Relaxed structures: R-3m SnSb2Te4(0001) on Fm-3m CaF2(111)

3 cells of SnSb2Te4(0001) on 4 of CaF2(111), with [1-100] along [10-1]; the film is strained by +2.3% and +2.3% in the plane and −3.0% along its normal. The learned potential PET-MAD placed the film on the substrate, for up to three pairs of terminations. DFT then relaxed up to 6 Å on each side of the interface, with the rest of the substrate held and the rest of the film rigid, and the same atoms of each slab alone.

The interface (24 Ca, 48 F, 12 Sb, 6 Sn and 24 Te atoms), relaxed in r2SCAN+rVV10:
114
Lattice="7.6747 0 0 -3.8374 6.6465 0 0 0 60.48" pbc="T T F"
F 0.004 0.002 7.922
F 3.842 0.002 7.922
F -1.914 3.325 7.922
F 1.923 3.325 7.922
Ca 1.921 1.106 8.731
Ca 5.758 1.106 8.731
Ca 0.002 4.429 8.731
Ca 3.839 4.429 8.731
F 0.004 2.216 9.521
F 3.842 2.216 9.521
F -1.914 5.539 9.521
F 1.923 5.539 9.521
F 1.919 1.107 11.064
F 5.756 1.107 11.064
F 0 4.431 11.064
F 3.838 4.431 11.064
Ca -0.004 2.215 11.847
Ca 3.834 2.215 11.847
Ca -1.922 5.538 11.847
Ca 1.915 5.538 11.847
F 1.919 3.322 12.636
F 5.756 3.322 12.636
F 0 6.645 12.636
F 3.838 6.645 12.636
F 0 2.216 14.207
F 3.837 2.216 14.207
F -1.919 5.539 14.207
F 1.919 5.539 14.207
Ca 0 0 14.99
Ca 3.837 0 14.99
Ca -1.919 3.323 14.99
Ca 1.919 3.323 14.99
F 1.919 1.108 15.774
F 5.756 1.108 15.774
F 0 4.431 15.774
F 3.837 4.431 15.774
F 0 0 17.34
F 3.837 0 17.34
F -1.919 3.323 17.34
F 1.919 3.323 17.34
Ca 1.919 1.108 18.124
Ca 5.756 1.108 18.124
Ca 0 4.431 18.124
Ca 3.837 4.431 18.124
F 0 2.216 18.907
F 3.837 2.216 18.907
F -1.919 5.539 18.907
F 1.919 5.539 18.907
F 1.919 1.107 20.471
F 5.756 1.108 20.471
F 0 4.431 20.471
F 3.837 4.431 20.471
Ca -0.001 2.217 21.251
Ca 3.837 2.215 21.256
Ca -1.918 5.538 21.251
Ca 1.917 5.537 21.251
F 0 0 22.036
F 3.839 0 22.038
F 1.918 3.321 22.038
F 5.754 3.324 22.038
F -0.006 2.221 23.58
F 3.836 2.216 23.589
F -1.911 5.541 23.579
F 1.916 5.529 23.58
Ca -1.912 3.32 24.372
Ca 1.917 3.33 24.373
Ca -3.838 6.646 24.354
Ca -0.007 6.641 24.372
F 1.897 1.13 25.143
F 5.746 1.076 25.139
F 3.868 4.439 25.143
F -0.001 4.43 25.176
Te -1.288 2.24 28.105
Te 2.48 4.381 28.104
Te -1.261 6.575 28.103
Sb 3.811 2.186 29.703
Sb -0.025 4.401 29.69
Sb 3.813 6.616 29.747
Te 1.262 2.143 31.657
Te 5.055 4.41 31.658
Te 1.285 6.639 31.658
Sn 6.368 2.182 33.512
Sn 2.531 4.398 33.512
Sn -1.307 6.613 33.512
Te 3.812 2.18 35.342
Te -0.025 4.396 35.342
Te 3.812 6.611 35.342
Sb 1.248 2.179 37.27
Sb 5.085 4.395 37.27
Sb 1.248 6.61 37.27
Te 6.369 2.179 38.871
Te 2.532 4.395 38.871
Te -1.306 6.61 38.871
Te 3.814 2.179 41.826
Te -0.023 4.395 41.826
Te 3.815 6.61 41.826
Sb 1.253 2.186 43.434
Sb 5.09 4.401 43.434
Sb 1.253 6.617 43.434
Te 6.371 2.18 45.362
Te 2.533 4.396 45.362
Te -1.304 6.611 45.362
Sn 3.81 2.182 47.193
Sn -0.028 4.398 47.193
Sn 3.81 6.613 47.193
Te 1.252 2.182 49.016
Te 5.089 4.397 49.016
Te 1.252 6.612 49.016
Sb 6.365 2.184 50.962
Sb 2.528 4.4 50.962
Sb -1.31 6.615 50.962
Te 3.808 2.179 52.575
Te -0.029 4.395 52.575
Te 3.809 6.61 52.575

The strained slab of R-3m SnSb2Te4(0001) alone (12 Sb, 6 Sn and 24 Te atoms), relaxed in r2SCAN+rVV10:
42
Lattice="7.6747 0 0 -3.8374 6.6465 0 0 0 38.4" pbc="T T F"
Te 6.372 2.179 6.963
Te 2.534 4.395 6.964
Te -1.303 6.61 6.963
Sb 3.812 2.181 8.57
Sb -0.025 4.397 8.57
Sb 3.812 6.612 8.571
Te 1.254 2.178 10.509
Te 5.091 4.393 10.509
Te 1.254 6.609 10.509
Sn 6.367 2.178 12.358
Sn 2.53 4.394 12.358
Sn -1.308 6.609 12.358
Te 3.811 2.176 14.188
Te -0.026 4.392 14.188
Te 3.811 6.607 14.188
Sb 1.247 2.175 16.116
Sb 5.084 4.391 16.116
Sb 1.247 6.606 16.116
Te 6.368 2.175 17.718
Te 2.531 4.391 17.718
Te -1.307 6.606 17.718
Te 3.814 2.175 20.672
Te -0.024 4.391 20.672
Te 3.814 6.606 20.672
Sb 1.252 2.181 22.28
Sb 5.089 4.397 22.28
Sb 1.252 6.612 22.28
Te 6.37 2.176 24.209
Te 2.532 4.391 24.209
Te -1.305 6.607 24.209
Sn 3.809 2.178 26.04
Sn -0.029 4.394 26.04
Sn 3.809 6.609 26.04
Te 1.251 2.177 27.863
Te 5.088 4.393 27.863
Te 1.251 6.608 27.863
Sb 6.364 2.18 29.808
Sb 2.527 4.396 29.808
Sb -1.311 6.611 29.808
Te 3.808 2.175 31.421
Te -0.03 4.391 31.421
Te 3.808 6.606 31.421
